Relaxed point defects in ZnTiO3 (R3c)

Each is one defect in a periodic cell, named by the atoms that it adds and removes. Nearby atoms may have rearranged, and its site needn't be the most stable one. Unless it was free, the lattice is the bulk crystal's, which may come from another functional.

Lu in place of one Ti atom (LuO48Ti15Zn16, charge +1), loosely relaxed in HSE06:
80
Lattice="-5.0826 -8.8034 0 -10.1652 0 0 -5.0826 -2.9345 -9.1681" pbc="T T T"
Zn -12.719 -7.334 -9.151
Zn -10.164 -2.957 -9.153
Ti -12.75 -10.229 -8.465
Ti -15.33 -6.097 -8.536
Ti -17.748 -10.27 -8.423
Ti -10.212 -5.855 -8.425
O -9.275 -10.321 -7.679
O -6.802 -6.174 -7.675
O -6.677 -2.779 -7.689
O -14.333 -10.477 -7.55
O -12.081 -8.742 -7.568
O -14.294 -7.24 -7.556
O -9.203 -7.135 -7.558
O -9.533 -4.346 -7.571
O -17.155 -8.793 -7.524
O -11.831 -6.04 -7.548
O -11.72 -2.788 -7.508
O -14.789 -4.634 -7.2
Zn -7.608 -4.443 -7.034
Zn -10.205 -8.673 -6.871
Zn -15.254 -8.845 -6.838
Zn -12.635 -4.404 -6.711
Ti -7.617 -7.351 -6.138
Ti -12.702 -7.33 -6.111
Ti -10.107 -2.962 -6.135
Lu -5.039 -2.683 -6.142
O -5.532 -4.759 -6.041
O -8.625 -8.641 -5.28
O -16.183 -7.603 -5.253
O -11.072 -7.463 -5.261
O -8.174 -5.779 -5.271
O -8.377 -3.193 -5.318
O -15.804 -10.27 -5.228
O -13.711 -8.612 -5.232
O -13.263 -5.843 -5.2
O -11.014 -4.248 -5.208
O -13.367 -3.135 -5.192
O -10.985 -9.948 -5.114
Zn -17.728 -10.21 -4.557
Zn -10.113 -5.897 -4.604
Zn -15.17 -5.986 -4.527
Zn -7.725 -1.458 -4.526
Ti -15.248 -8.809 -3.845
Ti -10.241 -8.803 -3.795
Ti -7.762 -4.39 -3.79
Ti -12.687 -4.339 -3.81
O -6.586 -5.665 -3.094
O -6.702 -9.009 -2.969
O -14.616 -7.303 -2.964
O -9.499 -7.217 -2.991
O -4.176 -4.569 -2.989
O -6.954 -2.906 -3.026
O -4.104 -1.287 -2.975
O -11.675 -5.688 -2.947
O -9.269 -4.534 -2.89
O -12.053 -2.883 -2.871
O -9.149 -1.306 -2.95
O -11.797 -8.931 -2.801
Zn -12.73 -7.255 -2.313
Zn -7.599 -7.305 -2.342
Zn -5.097 -2.903 -2.272
Zn -10.186 -2.866 -2.244
Ti -10.192 -5.951 -1.58
Ti -5.088 -5.813 -1.577
Ti -2.569 -1.455 -1.537
Ti -7.654 -1.42 -1.496
O -6.126 -7.116 -0.767
O -8.293 -8.741 -0.71
O -13.616 -6.064 -0.74
O -8.558 -6.051 -0.694
O -10.847 -4.408 -0.68
O -5.741 -4.345 -0.676
O -3.577 -2.747 -0.686
O -6.029 -1.673 -0.664
O -13.424 -8.808 -0.576
O -11.164 -7.203 -0.648
O -8.657 -2.763 -0.607
O -11.092 -1.66 -0.63
Zn -5.193 -8.728 -0.11
Zn -2.632 -4.401 -0.034

Lu in place of one Ti atom (LuO48Ti15Zn16, charge -1), relaxed in HSE06:
80
Lattice="-5.0826 -8.8034 0 -10.1652 0 0 -5.0826 -2.9345 -9.1681" pbc="T T T"
Ti -12.734 -10.259 -8.452
Ti -17.77 -10.247 -8.451
Ti -15.243 -5.893 -8.451
Ti -10.167 -5.865 -8.421
O -9.245 -10.363 -7.654
O -14.522 -4.412 -7.655
O -6.728 -2.819 -7.656
O -14.343 -10.46 -7.564
O -17.139 -8.753 -7.561
O -12.083 -8.75 -7.566
O -14.262 -7.185 -7.563
O -9.179 -7.174 -7.559
O -11.791 -6.063 -7.56
O -6.709 -6.082 -7.567
O -9.525 -4.359 -7.558
O -11.704 -2.763 -7.568
Zn -15.247 -8.8 -6.875
Zn -10.198 -8.766 -6.851
Zn -12.663 -4.388 -6.853
Zn -7.637 -4.442 -6.851
Lu -5.083 -2.93 -6.154
Ti -12.704 -7.317 -6.129
Ti -7.642 -7.341 -6.13
Ti -10.152 -2.944 -6.131
O -15.854 -10.226 -5.256
O -8.614 -8.655 -5.268
O -13.71 -8.615 -5.258
O -16.176 -7.562 -5.259
O -11.099 -7.468 -5.259
O -8.308 -5.876 -5.254
O -13.355 -5.815 -5.266
O -11.088 -4.253 -5.259
O -8.525 -3.129 -5.271
O -10.91 -10.013 -5.2
O -6.201 -4.434 -5.2
O -13.386 -3.148 -5.201
Zn -12.757 -10.257 -4.573
Zn -17.752 -10.231 -4.576
Zn -15.235 -5.915 -4.576
Zn -10.165 -5.864 -4.54
Ti -15.249 -8.799 -3.852
Ti -10.211 -8.827 -3.835
Ti -7.578 -4.424 -3.836
Ti -12.711 -4.346 -3.837
O -6.71 -9.01 -2.981
O -14.616 -7.288 -2.977
O -9.534 -7.284 -2.972
O -11.706 -5.701 -2.977
O -9.252 -4.608 -2.976
O -4.178 -4.587 -2.974
O -6.969 -2.887 -2.974
O -9.168 -1.3 -2.98
O -4.101 -1.319 -2.975
O -11.799 -8.972 -2.897
O -6.655 -5.729 -2.899
O -12.041 -2.897 -2.896
Zn -7.653 -7.356 -2.296
Zn -12.709 -7.294 -2.297
Zn -10.132 -2.946 -2.297
Zn -5.083 -2.931 -2.266
Ti -10.165 -5.867 -1.588
Ti -5.093 -5.865 -1.548
Ti -7.618 -1.458 -1.547
Ti -2.54 -1.476 -1.548
O -13.349 -8.765 -0.679
O -8.289 -8.75 -0.721
O -11.151 -7.164 -0.685
O -6.062 -7.176 -0.681
O -8.545 -6.069 -0.687
O -13.598 -6.049 -0.724
O -10.797 -4.361 -0.685
O -5.717 -4.357 -0.666
O -8.604 -2.8 -0.721
O -3.532 -2.771 -0.668
O -11.082 -1.659 -0.685
O -5.996 -1.67 -0.669
Zn -15.248 -8.802 -0.029
Zn -10.174 -8.793 -0.001
Zn -12.695 -4.396 -0.002
Zn -7.626 -4.409 -0.001

Lu in place of one Ti atom (LuO48Ti15Zn16, atomic moments summing to 0.9 μB), loosely relaxed in HSE06:
80
Lattice="-5.0826 -8.8034 0 -10.1652 0 0 -5.0826 -2.9345 -9.1681" pbc="T T T"
Zn -12.714 -7.347 -9.165
Zn -10.17 -2.936 -9.161
Ti -17.781 -10.274 -8.452
Ti -12.737 -10.252 -8.457
Ti -15.236 -5.895 -8.452
Ti -10.179 -5.875 -8.421
O -14.525 -4.411 -7.656
O -6.735 -2.83 -7.663
O -14.34 -10.474 -7.561
O -9.252 -10.366 -7.627
O -17.121 -8.755 -7.562
O -12.084 -8.757 -7.561
O -14.257 -7.187 -7.563
O -11.795 -6.066 -7.558
O -6.711 -6.083 -7.588
O -9.548 -4.35 -7.569
O -11.717 -2.759 -7.556
O -9.166 -7.16 -7.549
Zn -15.21 -8.816 -6.883
Zn -10.2 -8.746 -6.857
Zn -7.679 -4.437 -6.926
Zn -12.666 -4.394 -6.848
Ti -7.561 -7.423 -6.206
Lu -5.104 -2.943 -6.179
Ti -12.702 -7.314 -6.13
Ti -10.147 -2.944 -6.121
O -15.857 -10.228 -5.251
O -13.701 -8.614 -5.253
O -8.586 -8.615 -5.28
O -16.16 -7.57 -5.267
O -11.076 -7.458 -5.271
O -13.359 -5.819 -5.268
O -8.204 -5.801 -5.279
O -11.08 -4.263 -5.25
O -8.517 -3.131 -5.264
O -10.894 -10.018 -5.198
O -6.28 -4.547 -5.238
O -13.41 -3.152 -5.208
Zn -12.751 -10.252 -4.584
Zn -7.6 -10.238 -4.567
Zn -15.212 -5.956 -4.523
Zn -10.168 -5.862 -4.511
Ti -15.246 -8.823 -3.847
Ti -10.222 -8.82 -3.84
Ti -7.625 -4.394 -3.755
Ti -12.718 -4.342 -3.844
O -6.705 -9.01 -2.982
O -14.625 -7.294 -2.968
O -9.523 -7.244 -3.013
O -11.71 -5.698 -2.975
O -9.273 -4.584 -2.961
O -4.203 -4.588 -2.995
O -6.938 -2.877 -2.988
O -9.156 -1.306 -2.976
O -4.096 -1.299 -2.986
O -11.795 -8.961 -2.894
O -6.671 -5.714 -2.886
O -12.058 -2.898 -2.902
Zn -7.655 -7.358 -2.299
Zn -12.72 -7.286 -2.307
Zn -10.161 -2.922 -2.272
Zn -5.062 -2.919 -2.255
Ti -10.185 -5.882 -1.566
Ti -2.548 -1.466 -1.553
Ti -5.097 -5.864 -1.536
Ti -7.619 -1.447 -1.536
O -13.354 -8.76 -0.668
O -8.293 -8.742 -0.729
O -11.156 -7.177 -0.674
O -6.065 -7.175 -0.676
O -8.554 -6.071 -0.684
O -13.6 -6.049 -0.718
O -10.801 -4.366 -0.683
O -5.718 -4.356 -0.657
O -8.6 -2.8 -0.727
O -3.54 -2.762 -0.676
O -11.083 -1.665 -0.693
O -5.998 -1.671 -0.674
Zn -15.261 -8.809 -0.052
Zn -12.704 -4.384 -0.036

Lu in place of one Ti atom (LuO48Ti15Zn16, charge +2, atomic moments summing to 0.9 μB), relaxed in HSE06:
80
Lattice="-5.0826 -8.8034 0 -10.1652 0 0 -5.0826 -2.9345 -9.1681" pbc="T T T"
Zn -12.73 -7.348 -9.153
Zn -10.177 -2.966 -9.155
Ti -15.355 -6.168 -8.619
Ti -12.748 -10.243 -8.452
Ti -17.755 -10.263 -8.412
Ti -10.238 -5.865 -8.435
O -9.279 -10.315 -7.66
O -6.795 -6.134 -7.654
O -6.667 -2.826 -7.663
O -12.086 -8.751 -7.557
O -14.302 -7.23 -7.566
O -9.204 -7.118 -7.554
O -9.59 -4.333 -7.579
O -14.323 -10.475 -7.532
O -17.156 -8.769 -7.53
O -11.852 -6.043 -7.55
O -11.717 -2.758 -7.5
O -14.769 -4.651 -7.218
Zn -7.699 -4.449 -7.103
Zn -10.2 -8.656 -6.867
Zn -15.257 -8.836 -6.833
Zn -12.511 -4.39 -6.66
Ti -12.705 -7.346 -6.113
Ti -7.609 -7.348 -6.132
O -5.359 -4.832 -6.131
Ti -10.088 -2.937 -6.125
Lu -5.047 -2.649 -6.139
O -8.624 -8.626 -5.271
O -11.083 -7.452 -5.261
O -8.152 -5.752 -5.286
O -8.372 -3.189 -5.323
O -15.818 -10.26 -5.219
O -13.717 -8.609 -5.227
O -16.175 -7.587 -5.243
O -13.298 -5.831 -5.216
O -11.009 -4.24 -5.2
O -13.394 -3.157 -5.201
O -10.981 -9.933 -5.116
Zn -7.587 -10.22 -4.555
Zn -10.104 -5.894 -4.609
Zn -7.721 -1.454 -4.511
Zn -15.129 -6.061 -4.435
Ti -15.262 -8.836 -3.834
Ti -10.242 -8.803 -3.785
Ti -7.762 -4.401 -3.786
Ti -12.688 -4.348 -3.791
O -6.574 -5.675 -3.098
O -6.711 -9.02 -2.96
O -9.49 -7.216 -2.99
O -11.682 -5.702 -2.956
O -4.184 -4.585 -2.984
O -6.949 -2.914 -3.046
O -4.108 -1.29 -2.974
O -14.618 -7.335 -2.925
O -9.273 -4.552 -2.889
O -12.064 -2.886 -2.872
O -9.152 -1.318 -2.949
O -11.801 -8.946 -2.803
Zn -12.728 -7.268 -2.302
Zn -7.589 -7.313 -2.335
Zn -10.188 -2.88 -2.28
Zn -5.106 -2.909 -2.272
Ti -10.183 -5.992 -1.597
Ti -5.09 -5.822 -1.552
Ti -2.577 -1.463 -1.527
Ti -7.664 -1.426 -1.49
O -8.292 -8.752 -0.688
O -11.174 -7.216 -0.652
O -6.14 -7.123 -0.747
O -13.624 -6.073 -0.727
O -8.567 -6.069 -0.679
O -10.886 -4.437 -0.696
O -5.752 -4.35 -0.667
O -3.585 -2.75 -0.678
O -6.039 -1.685 -0.671
O -13.427 -8.821 -0.558
O -8.675 -2.788 -0.628
O -11.086 -1.676 -0.626
Zn -5.196 -8.733 -0.147
Zn -2.663 -4.408 0
